Relaxed structures from a DFT study of Si on C's site near the interface of SiO2 on 4H-SiC(11-20)

They can include metastable forms and reference structures, such as a clean host or a free molecule. Learned potentials proposed many of the starting structures, and made any amorphous part.

A periodic cell (C79H4O57Si107), relaxed in r2SCAN:
247
Lattice="10.6618 0 0 0 10.0772 0 0.455 0.5969 26.1351" pbc="T T T"
C 2.899 2.039 0.615
C 8.219 2.081 0.571
C 4.617 7.064 0.632
C 6.639 9.475 0.586
Si 2.927 0.108 0.703
Si 4.636 5.17 0.726
C 10.11 7.158 0.719
Si 6.415 7.595 0.677
Si 6.426 2.696 0.802
C 0.989 4.46 0.778
C 6.398 4.565 0.836
Si 8.305 0.186 0.879
Si 9.981 5.278 0.854
Si 1.225 7.702 0.904
Si 1.166 2.617 0.973
C 1.217 9.556 1.031
Si 5.596 0.124 2.183
Si 3.795 2.671 2.231
Si 9.128 2.683 2.22
C 3.754 4.545 2.241
C 7.306 7.084 2.236
Si 3.78 7.697 2.247
C 3.864 9.594 2.171
C 0.208 2.005 2.342
C 5.55 2.014 2.267
C 9.077 4.58 2.314
Si 1.977 5.143 2.311
Si 7.302 5.204 2.342
C 2.04 6.986 2.334
Si 9.082 7.768 2.272
C 9.134 9.615 2.372
Si 0.577 9.963 2.935
Si 2.841 0.208 3.659
Si 1.019 7.742 3.737
Si 8.18 0.169 3.821
C 2.887 2.116 3.757
C 8.184 2.072 3.762
Si 1.077 2.694 3.839
Si 6.411 2.676 3.813
C 1.064 4.575 3.837
C 6.389 4.567 3.833
Si 4.622 5.207 3.803
C 4.646 7.1 3.779
C 9.911 7.057 3.796
Si 6.413 7.732 3.786
C 6.408 9.611 3.766
Si 9.942 5.196 3.85
Si 5.469 0.181 5.293
Si 10.735 0.243 5.262
C 5.499 2.074 5.332
Si 3.731 2.717 5.309
Si 9.041 2.715 5.336
C 3.716 4.608 5.332
Si 1.938 5.248 5.345
C 7.268 7.113 5.331
C 1.923 7.152 5.316
Si 9.041 7.745 5.33
Si 3.7 7.758 5.295
C 3.683 9.641 5.267
C 0.143 2.134 5.372
C 9.034 4.59 5.366
Si 7.268 5.223 5.361
C 8.983 9.629 5.379
Si 2.793 0.2 6.81
C 2.812 2.096 6.835
C 4.585 7.133 6.84
Si 1.034 7.772 6.844
C 1.019 9.654 6.811
Si 8.111 0.188 6.877
C 8.135 2.083 6.866
Si 1.034 2.732 6.883
Si 6.366 2.707 6.875
C 1.046 4.619 6.884
C 6.365 4.598 6.884
Si 4.593 5.241 6.867
Si 9.929 5.236 6.882
C 9.927 7.128 6.866
Si 6.36 7.753 6.853
C 6.335 9.636 6.855
Si 5.448 0.194 8.385
Si 10.792 0.204 8.37
C 5.462 2.09 8.406
C 10.798 2.098 8.418
Si 3.687 2.715 8.38
Si 9.022 2.716 8.4
C 3.697 4.606 8.4
C 9.03 4.605 8.41
Si 1.925 5.249 8.412
Si 7.255 5.235 8.409
C 1.92 7.143 8.393
C 7.254 7.129 8.389
Si 3.694 7.761 8.371
Si 9.03 7.757 8.394
C 3.673 9.647 8.371
C 9.014 9.644 8.403
C 2.788 2.089 9.91
C 8.12 2.093 9.938
Si 6.345 2.715 9.947
C 6.361 4.604 9.947
Si 4.586 5.235 9.933
Si 9.919 5.239 9.936
C 4.589 7.129 9.901
C 9.922 7.132 9.932
Si 1.03 7.763 9.926
Si 6.364 7.757 9.916
C 6.341 9.646 9.926
C 1.007 9.653 9.927
Si 2.784 10.273 9.91
Si 8.121 10.274 9.93
Si 1.016 2.721 9.957
C 1.032 4.609 9.953
Si 3.665 2.71 11.439
C 7.276 7.133 11.447
Si 3.698 7.744 11.425
C 5.44 2.096 11.491
C 10.769 2.111 11.52
Si 9 2.721 11.471
C 3.693 4.592 11.47
C 9.031 4.608 11.471
Si 1.926 5.241 11.485
Si 7.254 5.236 11.474
C 1.923 7.135 11.462
Si 9.046 7.764 11.465
C 3.67 9.634 11.455
C 9.001 9.65 11.468
Si 5.436 10.281 11.457
Si 10.775 10.288 11.471
C 2.728 2.066 12.921
C 4.64 7.066 12.899
Si 6.375 7.768 12.949
C 8.076 2.076 13.004
Si 6.323 2.718 13.044
C 6.37 4.6 13.032
Si 4.589 5.189 13.011
Si 9.941 5.26 12.983
C 9.944 7.142 13.016
Si 1.062 7.774 13.008
C 0.989 9.649 13.011
C 6.296 9.659 12.991
Si 2.754 10.264 12.986
Si 8.075 10.255 12.994
Si 1.011 2.755 13.068
C 1.073 4.652 13.061
Si 3.555 2.624 14.444
Si 8.963 2.76 14.447
Si 3.838 7.712 14.387
C 9.023 4.639 14.496
Si 7.27 5.328 14.51
C 2.059 7.237 14.532
C 7.249 7.187 14.498
Si 9.009 7.73 14.538
C 3.708 9.553 14.477
C 8.975 9.586 14.479
Si 10.684 10.248 14.51
C 5.344 2.071 14.571
C 10.708 2.066 14.591
C 3.711 4.529 14.6
Si 1.978 5.356 14.608
Si 5.433 10.255 14.574
H 8.487 9.966 15.383
H 2.861 2.112 15.641
O 4.731 7.29 15.728
O 0.949 5.088 15.843
O 3.047 9.512 15.807
O 6.178 9.498 15.834
O 5.462 2.722 15.889
O 6.413 5.043 15.879
Si 10.001 5.336 15.932
O 9.678 6.947 15.873
Si 6.265 7.851 15.939
Si 1.769 8.445 15.946
O 0.547 9.505 15.869
O 8.434 2.362 15.969
O 0.328 2.45 16.005
Si 4.968 4.311 15.998
Si 9.669 2.817 16.944
O 9.596 4.435 17.24
O 1.628 7.642 17.332
O 4.317 4.614 17.442
O 6.893 7.513 17.395
O 9.648 2.042 18.335
Si 1.656 7.767 18.929
Si 7.051 8.147 18.872
Si 4.505 4.233 18.988
O 8.502 8.874 19.002
O 5.748 9.097 19.105
O 4.133 2.693 19.25
O 3.24 7.946 19.258
O 6.059 4.37 19.39
O 0.549 8.879 19.367
O 3.51 10.357 19.627
O 1.289 6.421 19.762
Si 4.312 8.998 19.842
Si 9.26 2.079 19.893
O 3.582 5.151 19.924
O 6.998 7.043 20.035
Si 9.751 9.174 20.006
O 7.714 2.451 20.129
Si 3.304 1.731 20.217
O 1.749 2.155 20.17
O 9.632 0.633 20.476
Si 6.839 3.699 20.64
O 10.103 3.18 20.718
Si 2.337 5.708 20.778
Si 0.942 3.027 21.25
O 7.672 4.902 21.319
O 9.617 8.331 21.382
O 4.563 8.646 21.404
O 1.569 4.486 21.499
Si 6.931 6.329 21.471
O 3.741 1.729 21.778
O 5.8 3.234 21.765
O 5.404 6.222 22.006
O 2.854 6.692 21.963
Si 4.289 7.353 22.344
O 7.662 7.162 22.626
Si 5.015 2.169 22.657
O 1.024 2.279 22.702
Si 8.798 8.266 22.759
O 5.983 0.92 22.968
O 8.177 9.659 23.253
Si 7.258 0.719 23.93
O 4.39 7.844 23.877
O 8.197 2.039 23.963
O 9.767 7.75 23.954
O 4.555 2.812 24.054
Si 0.955 3.114 24.063
O 10.167 3.757 24.174
O 2.287 3.953 24.378
O 7.692 4.548 24.448
O 0.894 9.476 24.563
Si 8.732 3.303 24.828
Si 3.718 3.61 25.167
Si 10.317 8.544 25.207
O 0.935 2.124 25.423
Si 4.005 8.326 25.371
O 6.622 10.468 25.391
O 4.388 5.046 25.536
O 7.532 7.382 25.485
O 3.904 9.974 25.477
Si 7.833 5.76 25.552
H 6.133 2.86 25.749
O 2.513 7.744 25.713
O 9.733 10.209 25.726
Si 0.771 10.607 25.731
O 9.436 5.577 25.751
H 1.966 5.465 26.047

A periodic cell (C79H4O57Si107, charge +2), relaxed in r2SCAN:
247
Lattice="10.6618 0 0 0 10.0772 0 0.455 0.5969 26.1351" pbc="T T T"
C 2.883 2.03 0.61
C 8.191 2.074 0.554
C 4.582 7.06 0.639
C 6.57 9.469 0.583
Si 2.905 0.115 0.712
Si 4.613 5.163 0.719
C 10.087 7.144 0.694
Si 6.378 7.582 0.665
Si 8.242 0.193 0.827
Si 6.396 2.69 0.786
C 0.963 4.433 0.776
C 6.375 4.558 0.825
Si 9.956 5.257 0.828
Si 1.136 2.577 0.911
Si 1.2 7.673 0.865
C 1.181 9.548 0.964
Si 5.549 0.123 2.209
Si 3.779 2.673 2.216
Si 9.091 2.67 2.197
C 3.735 4.543 2.24
C 7.284 7.075 2.22
Si 9.051 7.722 2.24
C 3.759 9.594 2.249
C 0.191 1.938 2.325
C 5.529 2.01 2.268
C 9.064 4.558 2.297
Si 1.956 5.128 2.295
Si 7.284 5.189 2.326
C 2.009 6.987 2.315
Si 3.753 7.683 2.257
C 9.102 9.604 2.327
Si 0.324 9.961 2.596
Si 0.941 7.708 3.684
Si 8.183 0.173 3.812
Si 2.875 0.275 3.81
C 2.879 2.126 3.764
C 8.18 2.063 3.753
Si 1.075 2.689 3.826
Si 6.4 2.676 3.811
C 1.05 4.558 3.818
C 6.386 4.562 3.827
Si 4.617 5.201 3.801
Si 9.925 5.164 3.836
C 9.875 7.022 3.769
C 4.64 7.095 3.776
Si 6.412 7.717 3.785
C 6.418 9.601 3.764
Si 5.509 0.181 5.312
C 5.506 2.072 5.333
Si 3.74 2.729 5.335
Si 9.041 2.703 5.332
C 3.715 4.612 5.33
Si 1.934 5.245 5.333
C 7.282 7.108 5.322
C 1.904 7.175 5.276
Si 3.707 7.744 5.301
Si 9.06 7.713 5.325
C 3.72 9.634 5.313
C 9.111 9.618 5.309
Si 0.189 0.275 5.415
C 0.17 2.114 5.36
C 9.044 4.57 5.359
Si 7.274 5.211 5.361
C 2.836 2.09 6.848
C 4.598 7.128 6.836
C 6.398 9.627 6.84
Si 2.851 0.199 6.871
Si 8.177 0.184 6.876
C 8.163 2.07 6.858
Si 1.069 2.735 6.903
Si 6.386 2.702 6.884
C 1.061 4.616 6.875
C 6.38 4.591 6.88
Si 4.607 5.234 6.877
Si 9.94 5.222 6.888
C 9.943 7.116 6.857
Si 1.052 7.745 6.856
Si 6.383 7.739 6.858
C 1.078 9.637 6.859
Si 0.16 0.202 8.422
C 0.162 2.092 8.418
C 5.492 2.082 8.408
Si 3.718 2.712 8.404
Si 9.046 2.711 8.413
C 3.719 4.599 8.402
C 9.049 4.596 8.407
Si 1.948 5.238 8.423
Si 7.273 5.226 8.42
C 1.945 7.132 8.388
C 7.274 7.121 8.386
Si 3.722 7.748 8.388
Si 9.051 7.743 8.404
C 3.726 9.636 8.391
C 9.054 9.633 8.397
Si 5.501 10.267 8.402
C 2.817 2.081 9.917
C 8.149 2.084 9.937
C 6.385 4.595 9.949
Si 4.61 5.226 9.949
Si 9.942 5.229 9.947
C 4.614 7.119 9.905
C 9.946 7.123 9.929
Si 6.39 7.747 9.93
Si 1.055 7.75 9.939
C 1.046 9.643 9.94
C 6.377 9.636 9.93
Si 2.824 10.267 9.938
Si 8.151 10.267 9.943
Si 1.045 2.715 9.976
Si 6.373 2.708 9.962
C 1.056 4.601 9.952
C 7.301 7.124 11.449
Si 3.724 7.734 11.44
C 5.468 2.087 11.494
C 10.797 2.102 11.523
Si 3.694 2.703 11.457
Si 9.027 2.712 11.483
C 3.717 4.584 11.475
C 9.056 4.599 11.472
Si 1.952 5.233 11.498
Si 7.279 5.228 11.487
C 1.949 7.126 11.463
Si 9.071 7.754 11.477
C 3.702 9.624 11.467
C 9.032 9.641 11.468
Si 5.466 10.273 11.473
Si 10.805 10.281 11.492
C 2.755 2.057 12.927
C 4.665 7.056 12.904
C 8.104 2.067 13.004
C 6.395 4.591 13.036
Si 4.615 5.18 13.025
Si 9.966 5.252 12.994
C 9.969 7.133 13.018
Si 1.086 7.764 13.021
Si 6.4 7.759 12.961
C 1.016 9.64 13.02
C 6.324 9.65 12.998
Si 8.102 10.247 13.005
Si 2.781 10.256 13.005
Si 1.039 2.748 13.082
Si 6.351 2.709 13.058
C 1.097 4.643 13.064
Si 3.861 7.702 14.397
Si 3.582 2.614 14.457
Si 8.989 2.751 14.454
C 9.048 4.629 14.499
Si 7.296 5.317 14.521
C 2.082 7.227 14.536
C 7.274 7.176 14.503
Si 9.033 7.72 14.549
C 3.733 9.543 14.49
C 9.001 9.575 14.483
Si 10.709 10.24 14.524
C 5.371 2.062 14.581
C 10.734 2.057 14.599
C 3.735 4.519 14.605
Si 2.003 5.347 14.619
Si 5.46 10.246 14.59
H 8.51 9.957 15.387
H 2.879 2.097 15.646
O 4.754 7.273 15.729
O 0.972 5.073 15.847
O 3.074 9.495 15.818
O 6.206 9.483 15.84
O 5.478 2.713 15.898
O 6.435 5.03 15.884
Si 10.025 5.325 15.943
O 9.705 6.936 15.876
Si 6.286 7.835 15.947
O 0.573 9.494 15.877
O 0.347 2.44 16.011
O 8.453 2.35 15.968
Si 4.989 4.303 16.01
Si 1.792 8.432 15.959
Si 9.685 2.804 16.95
O 9.614 4.422 17.245
O 1.64 7.62 17.337
O 4.325 4.609 17.447
O 6.903 7.487 17.402
O 9.656 2.024 18.337
Si 1.652 7.74 18.934
Si 7.047 8.135 18.872
Si 4.498 4.212 18.991
O 8.494 8.869 18.999
O 5.738 9.078 19.1
O 4.145 2.663 19.234
O 3.236 7.908 19.277
O 6.048 4.365 19.407
O 0.545 8.854 19.37
O 3.486 10.329 19.625
O 1.277 6.394 19.769
Si 4.303 8.976 19.836
Si 9.253 2.058 19.889
O 3.559 5.1 19.943
O 6.995 7.037 20.045
Si 9.746 9.16 19.994
O 7.707 2.43 20.125
Si 3.296 1.712 20.191
O 1.745 2.157 20.154
O 9.632 0.616 20.482
Si 6.84 3.68 20.637
O 10.089 3.16 20.726
Si 2.321 5.684 20.787
Si 0.932 3.014 21.234
O 7.668 4.883 21.328
O 9.595 8.316 21.375
O 4.559 8.633 21.405
O 1.547 4.471 21.532
Si 6.916 6.304 21.465
O 3.723 1.72 21.762
O 5.815 3.208 21.78
O 5.39 6.198 22.01
O 2.842 6.671 21.975
Si 4.28 7.336 22.328
Si 4.998 2.146 22.634
O 7.634 7.136 22.638
O 1.012 2.258 22.701
Si 8.771 8.238 22.736
O 5.947 0.884 22.969
O 8.165 9.623 23.287
Si 7.226 0.69 23.912
O 9.747 7.707 23.935
O 4.388 7.84 23.874
O 8.168 2.012 23.962
O 4.532 2.783 24.046
Si 0.936 3.134 24.024
O 10.14 3.754 24.163
O 2.264 3.957 24.39
O 7.654 4.536 24.436
O 0.86 9.467 24.527
Si 8.698 3.295 24.786
Si 3.709 3.601 25.139
Si 10.289 8.517 25.166
O 0.909 2.149 25.433
Si 3.991 8.313 25.353
O 6.584 10.466 25.391
O 4.368 5.034 25.537
Si 7.801 5.753 25.527
O 7.502 7.377 25.482
O 3.891 9.962 25.519
H 6.102 2.843 25.741
O 9.403 5.569 25.737
O 2.488 7.737 25.684
O 9.696 10.205 25.705
Si 0.719 10.616 25.657
H 1.943 5.419 26.037

A periodic cell (C79H4O57Si107, charge -1, net moment 1 μB), relaxed in r2SCAN:
247
Lattice="10.6618 0 0 0 10.0772 0 0.455 0.5969 26.1351" pbc="T T T"
C 8.112 2.134 0.502
Si 8.207 0.202 0.627
C 2.86 2.105 0.621
C 6.508 9.522 0.557
C 0.949 4.548 0.741
Si 4.606 5.218 0.706
C 4.618 7.101 0.653
Si 6.395 7.639 0.659
Si 1.1 7.885 0.674
Si 2.828 0.187 0.799
Si 1.066 2.696 0.752
Si 6.352 2.742 0.762
C 6.362 4.608 0.812
Si 9.94 5.368 0.805
C 9.999 7.211 0.758
C 1.236 9.608 1.487
Si 10.411 0.46 1.587
Si 5.597 0.155 2.144
Si 9.005 2.79 2.131
C 0.099 2.159 2.227
Si 3.765 2.706 2.191
C 3.732 4.571 2.229
Si 1.95 5.181 2.229
C 1.996 7.007 2.249
C 7.273 7.12 2.24
Si 3.733 7.713 2.235
Si 9.055 7.762 2.247
C 3.89 9.627 2.21
C 5.525 2.049 2.263
C 9.021 4.641 2.278
Si 7.255 5.248 2.312
C 8.939 9.627 2.26
Si 1.107 9.611 3.414
C 8.167 2.102 3.735
Si 3.122 0.242 3.769
Si 8.154 0.203 3.779
C 2.882 2.12 3.75
Si 1.048 2.672 3.784
Si 6.39 2.696 3.791
C 1.052 4.562 3.803
C 6.371 4.585 3.825
Si 4.601 5.218 3.781
Si 9.916 5.186 3.812
C 4.629 7.111 3.783
C 9.909 7.057 3.799
Si 1.081 7.471 3.776
Si 6.398 7.751 3.773
C 6.408 9.632 3.766
Si 5.543 0.177 5.327
Si 10.747 0.246 5.326
C 0.143 2.117 5.349
C 5.508 2.071 5.336
Si 3.738 2.713 5.306
Si 9.033 2.716 5.305
C 3.73 4.586 5.334
Si 1.951 5.179 5.345
Si 7.263 5.226 5.342
C 7.275 7.119 5.326
Si 3.73 7.73 5.31
Si 9.053 7.739 5.317
C 9.013 9.636 5.339
C 9.032 4.586 5.353
C 1.967 7.057 5.37
C 3.796 9.622 5.363
Si 2.835 0.186 6.838
C 2.825 2.079 6.842
Si 1.055 7.734 6.85
C 1.054 9.63 6.828
Si 8.154 0.181 6.872
C 8.154 2.075 6.86
Si 1.044 2.706 6.875
Si 6.381 2.701 6.87
C 1.048 4.582 6.888
C 6.381 4.59 6.884
Si 4.608 5.224 6.865
Si 9.936 5.219 6.868
C 4.615 7.114 6.859
C 9.94 7.116 6.866
Si 6.39 7.739 6.857
C 6.397 9.625 6.88
C 0.154 2.073 8.419
C 5.483 2.076 8.411
Si 3.705 2.698 8.383
Si 9.041 2.7 8.396
C 3.714 4.587 8.404
C 9.048 4.589 8.409
Si 1.94 5.224 8.409
Si 7.273 5.22 8.407
C 1.941 7.121 8.405
C 7.279 7.113 8.399
Si 3.719 7.74 8.381
Si 9.054 7.74 8.396
C 3.706 9.628 8.396
C 9.05 9.628 8.405
Si 0.163 10.257 8.389
Si 5.484 10.257 8.395
C 2.811 2.07 9.918
C 8.143 2.076 9.941
Si 4.606 5.216 9.935
Si 9.94 5.22 9.934
C 4.613 7.11 9.913
C 9.946 7.115 9.938
Si 1.056 7.741 9.936
Si 6.389 7.739 9.924
C 1.038 9.632 9.942
C 6.37 9.629 9.939
Si 2.815 10.254 9.928
Si 8.149 10.258 9.932
Si 1.037 2.701 9.959
Si 6.366 2.699 9.95
C 1.052 4.589 9.956
C 6.382 4.587 9.95
Si 3.688 2.691 11.447
Si 3.724 7.725 11.437
C 5.465 2.078 11.499
C 10.793 2.092 11.526
Si 9.023 2.702 11.476
C 3.716 4.574 11.475
C 9.054 4.59 11.473
Si 1.948 5.221 11.488
Si 7.276 5.218 11.477
C 1.948 7.115 11.472
C 7.3 7.115 11.457
Si 9.07 7.746 11.471
C 3.698 9.615 11.473
C 9.027 9.633 11.474
Si 5.463 10.263 11.47
Si 10.802 10.269 11.482
C 2.752 2.046 12.929
C 4.666 7.047 12.911
C 8.102 2.059 13.013
C 6.395 4.582 13.036
Si 4.614 5.17 13.015
Si 9.965 5.242 12.986
C 9.969 7.124 13.021
Si 6.4 7.75 12.963
Si 1.088 7.754 13.02
C 1.015 9.631 13.022
C 6.322 9.641 13.006
Si 2.781 10.244 13.002
Si 8.101 10.238 13.003
Si 1.035 2.736 13.076
Si 6.348 2.699 13.055
C 1.096 4.633 13.064
Si 3.865 7.691 14.402
Si 3.581 2.606 14.452
Si 8.989 2.742 14.461
C 9.049 4.622 14.498
Si 7.296 5.309 14.515
C 2.085 7.216 14.541
C 7.274 7.169 14.511
Si 9.034 7.712 14.544
C 3.732 9.532 14.496
C 9.002 9.568 14.486
Si 10.712 10.229 14.523
C 10.734 2.048 14.604
C 5.369 2.052 14.585
C 3.736 4.509 14.6
Si 2.004 5.336 14.61
Si 5.461 10.232 14.594
H 8.513 9.945 15.391
H 2.882 2.094 15.646
O 4.76 7.266 15.738
O 0.973 5.065 15.841
O 3.074 9.481 15.826
O 6.207 9.471 15.85
O 5.474 2.706 15.902
O 6.439 5.017 15.878
Si 10.028 5.322 15.934
O 9.71 6.932 15.873
O 0.576 9.481 15.878
O 8.463 2.349 15.984
O 0.351 2.436 16.017
Si 4.987 4.299 16.007
Si 6.295 7.822 15.97
Si 1.792 8.413 15.97
Si 9.696 2.809 16.966
O 9.617 4.431 17.239
O 1.639 7.601 17.346
O 4.323 4.637 17.429
O 6.918 7.469 17.422
O 9.69 2.067 18.365
Si 1.676 7.778 18.949
Si 7.093 8.116 18.905
Si 4.5 4.283 18.991
O 8.535 8.865 18.974
O 5.79 9.061 19.105
O 3.248 8.034 19.234
O 3.934 2.817 19.269
O 6.073 4.291 19.332
O 0.56 8.89 19.341
O 3.66 10.435 19.606
O 1.347 6.447 19.816
Si 9.293 2.09 19.932
O 3.704 5.323 19.912
Si 4.355 9.026 19.85
Si 9.767 9.174 20.004
O 7.736 2.436 20.128
O 7.064 7.048 20.102
Si 3.256 1.746 20.242
O 1.665 1.997 20.242
O 9.645 0.629 20.473
Si 6.832 3.669 20.623
O 10.125 3.18 20.779
Si 2.415 5.714 20.806
Si 0.964 2.972 21.327
O 7.666 4.861 21.301
O 1.707 4.402 21.41
O 9.632 8.326 21.358
O 4.569 8.653 21.402
Si 7.022 6.318 21.545
O 5.759 3.219 21.714
O 3.681 1.778 21.796
O 2.922 6.668 22.017
O 5.502 6.296 22.108
Si 4.335 7.39 22.397
Si 4.972 2.192 22.662
O 7.886 7.024 22.688
O 1.036 2.276 22.79
Si 8.858 8.297 22.778
O 5.882 0.913 22.956
O 7.979 9.614 23.058
Si 7.179 0.665 23.898
O 8.048 2.041 23.927
O 4.412 7.959 23.9
O 9.921 8.031 23.94
O 4.549 2.889 24.037
O 10.076 3.727 24.063
Si 0.9 3.103 24.172
O 2.26 4.003 24.339
O 7.625 4.576 24.421
Si 8.657 3.304 24.753
Si 3.675 3.663 25.142
Si 10.251 8.814 25.313
O 1.068 9.382 25.324
O 6.457 10.426 25.342
Si 3.978 8.354 25.415
O 9.22 10.086 25.418
O 4.358 5.095 25.523
Si 7.807 5.793 25.513
O 7.497 7.413 25.468
O 0.86 2.401 25.634
O 3.752 9.983 25.614
O 9.409 5.607 25.7
H 6.014 2.889 25.751
O 2.592 7.618 25.779
H 1.916 5.597 26.025

A periodic cell (C79H4O57Si107, charge -1, net moment 1 μB), relaxed in r2SCAN:
247
Lattice="10.6618 0 0 0 10.0772 0 0.455 0.5969 26.1351" pbc="T T T"
C 2.924 2.016 0.61
C 8.237 2.057 0.588
C 6.652 9.462 0.597
Si 2.914 0.104 0.702
Si 4.642 5.154 0.743
C 4.633 7.052 0.652
Si 6.424 7.582 0.697
Si 6.435 2.672 0.822
C 1.006 4.531 0.806
C 10.106 7.127 0.759
Si 8.332 0.159 0.873
C 6.407 4.543 0.85
Si 9.992 5.259 0.886
Si 1.235 7.678 0.927
C 1.212 9.532 1.015
Si 1.3 2.744 1.213
Si 5.599 0.124 2.193
Si 9.143 2.648 2.238
Si 3.766 2.674 2.238
C 3.868 9.591 2.176
C 5.553 2.01 2.29
C 3.777 4.552 2.262
C 9.087 4.552 2.341
Si 1.991 5.13 2.322
C 7.314 7.066 2.257
Si 3.785 7.697 2.264
Si 9.088 7.749 2.294
C 0.195 1.953 2.405
Si 7.312 5.183 2.357
C 2.057 6.99 2.371
C 9.135 9.595 2.385
Si 0.564 9.981 2.918
Si 2.842 0.203 3.666
Si 1.026 7.752 3.747
Si 8.186 0.159 3.831
C 2.904 2.099 3.793
C 8.188 2.06 3.787
Si 6.416 2.666 3.826
Si 4.634 5.202 3.812
C 9.92 7.046 3.819
C 4.656 7.096 3.8
Si 6.42 7.724 3.799
C 6.414 9.602 3.779
Si 1.095 2.695 3.853
C 1.071 4.576 3.861
C 6.399 4.557 3.853
Si 9.954 5.185 3.867
Si 5.474 0.175 5.301
Si 10.75 0.246 5.266
Si 3.742 2.71 5.324
Si 9.054 2.707 5.349
C 3.726 4.604 5.349
C 7.278 7.107 5.349
C 1.932 7.151 5.335
Si 9.052 7.739 5.342
Si 3.708 7.753 5.306
C 3.691 9.632 5.283
C 0.152 2.134 5.406
C 5.509 2.067 5.354
C 9.041 4.582 5.387
Si 1.945 5.247 5.356
Si 7.279 5.215 5.372
C 8.993 9.622 5.393
Si 2.801 0.197 6.817
C 1.029 9.652 6.829
Si 8.122 0.184 6.884
C 2.821 2.093 6.858
C 8.144 2.078 6.885
Si 1.043 2.73 6.899
Si 6.378 2.703 6.885
C 1.057 4.617 6.905
C 6.374 4.593 6.901
Si 4.603 5.237 6.876
Si 9.941 5.231 6.892
C 4.596 7.128 6.858
C 9.938 7.124 6.884
Si 6.37 7.749 6.862
Si 1.045 7.77 6.855
C 6.344 9.632 6.869
Si 5.458 0.193 8.392
Si 10.802 0.203 8.378
C 5.471 2.088 8.423
C 10.807 2.096 8.441
Si 3.696 2.714 8.391
Si 9.033 2.713 8.409
C 3.708 4.604 8.417
C 9.04 4.603 8.426
Si 1.936 5.248 8.423
Si 7.266 5.233 8.418
C 1.931 7.142 8.41
C 7.265 7.127 8.405
Si 3.704 7.759 8.381
Si 9.041 7.756 8.403
C 3.683 9.646 8.385
C 9.025 9.642 8.417
C 2.798 2.09 9.927
Si 4.597 5.235 9.941
Si 9.931 5.239 9.945
C 4.601 7.13 9.916
C 9.934 7.132 9.946
Si 1.042 7.764 9.936
Si 6.375 7.758 9.924
C 6.352 9.646 9.938
C 1.018 9.653 9.94
Si 2.794 10.274 9.917
Si 8.132 10.275 9.936
C 8.129 2.093 9.951
Si 1.026 2.721 9.969
Si 6.355 2.715 9.954
C 1.044 4.61 9.969
C 6.372 4.604 9.961
Si 3.674 2.713 11.448
Si 3.709 7.747 11.434
C 5.448 2.098 11.502
C 10.779 2.114 11.534
Si 9.009 2.723 11.476
C 3.704 4.595 11.484
C 9.043 4.611 11.483
Si 1.938 5.244 11.495
Si 7.266 5.239 11.482
C 1.936 7.138 11.475
C 7.288 7.135 11.459
Si 9.058 7.767 11.473
C 3.681 9.636 11.465
C 9.012 9.652 11.478
Si 5.446 10.283 11.462
Si 10.786 10.291 11.477
C 2.738 2.071 12.934
C 4.652 7.07 12.912
C 8.082 2.079 13.006
Si 6.331 2.723 13.05
C 6.381 4.605 13.044
Si 4.6 5.194 13.019
Si 9.953 5.265 12.991
C 9.957 7.146 13.027
Si 1.074 7.778 13.016
Si 6.387 7.773 12.956
C 1 9.653 13.019
C 6.307 9.663 12.999
Si 2.765 10.269 12.991
Si 8.085 10.258 12.999
Si 1.021 2.76 13.075
C 1.085 4.658 13.075
Si 8.97 2.767 14.44
Si 3.851 7.719 14.397
Si 3.565 2.632 14.454
C 9.034 4.645 14.503
Si 7.282 5.335 14.518
C 2.071 7.246 14.544
C 7.26 7.195 14.508
Si 9.021 7.733 14.547
C 3.72 9.561 14.48
C 8.985 9.589 14.486
Si 10.691 10.256 14.508
C 5.353 2.08 14.578
C 10.713 2.072 14.59
C 3.722 4.537 14.611
Si 1.987 5.363 14.62
Si 5.444 10.265 14.575
H 8.5 9.973 15.391
H 2.872 2.124 15.654
O 4.745 7.305 15.74
O 3.059 9.529 15.81
O 6.19 9.515 15.837
O 5.475 2.73 15.896
O 0.959 5.094 15.857
O 6.427 5.051 15.889
Si 10.009 5.335 15.942
O 9.687 6.947 15.885
Si 6.28 7.868 15.946
Si 1.78 8.465 15.947
O 0.557 9.523 15.872
O 8.428 2.366 15.954
O 0.326 2.452 16.007
Si 4.983 4.319 16.004
Si 9.659 2.809 16.938
O 9.599 4.425 17.245
O 1.636 7.681 17.34
O 4.337 4.632 17.446
O 6.915 7.551 17.402
O 9.604 1.997 18.303
Si 1.663 7.831 18.932
Si 7.06 8.183 18.883
Si 4.533 4.269 18.997
O 8.507 8.914 19.034
O 5.757 9.135 19.111
O 4.21 2.719 19.263
O 3.248 8.002 19.262
O 6.083 4.426 19.405
O 0.553 8.937 19.375
O 3.519 10.403 19.644
O 1.294 6.479 19.742
Si 9.255 2.104 19.87
O 3.583 5.187 19.905
Si 4.324 9.045 19.86
O 6.994 7.056 20.017
Si 9.759 9.215 20.038
O 1.796 2.267 20.09
O 7.715 2.48 20.129
Si 3.33 1.788 20.219
O 9.644 0.68 20.498
O 10.118 3.261 20.581
Si 6.85 3.73 20.654
Si 2.345 5.771 20.757
Si 0.943 3.117 21.16
O 7.681 4.936 21.331
O 9.636 8.36 21.406
O 4.583 8.681 21.416
O 1.549 4.571 21.459
Si 6.918 6.354 21.46
O 3.746 1.776 21.784
O 5.812 3.256 21.77
O 2.856 6.753 21.94
O 5.387 6.237 21.979
Si 4.296 7.382 22.352
O 0.995 2.346 22.569
O 7.616 7.225 22.597
Si 5.025 2.195 22.676
Si 8.79 8.281 22.774
O 5.993 0.942 22.971
O 8.188 9.684 23.245
Si 7.264 0.73 23.945
O 4.399 7.84 23.889
O 8.207 2.042 23.983
Si 0.983 3.048 24.014
O 9.692 7.691 23.978
O 4.579 2.835 24.068
O 10.21 3.719 24.22
O 2.29 3.932 24.349
O 7.724 4.535 24.46
O 0.884 9.284 24.575
Si 8.771 3.29 24.861
O 1.033 1.866 25.098
Si 3.692 3.598 25.179
Si 10.275 8.458 25.242
Si 4.017 8.309 25.397
O 6.631 10.443 25.395
O 7.541 7.36 25.509
O 3.909 9.954 25.484
O 4.376 5.034 25.559
Si 7.846 5.736 25.575
O 9.738 10.142 25.719
Si 0.804 10.501 25.66
H 6.15 2.833 25.767
O 9.446 5.551 25.783
O 2.544 7.703 25.753
H 1.947 5.485 26.037
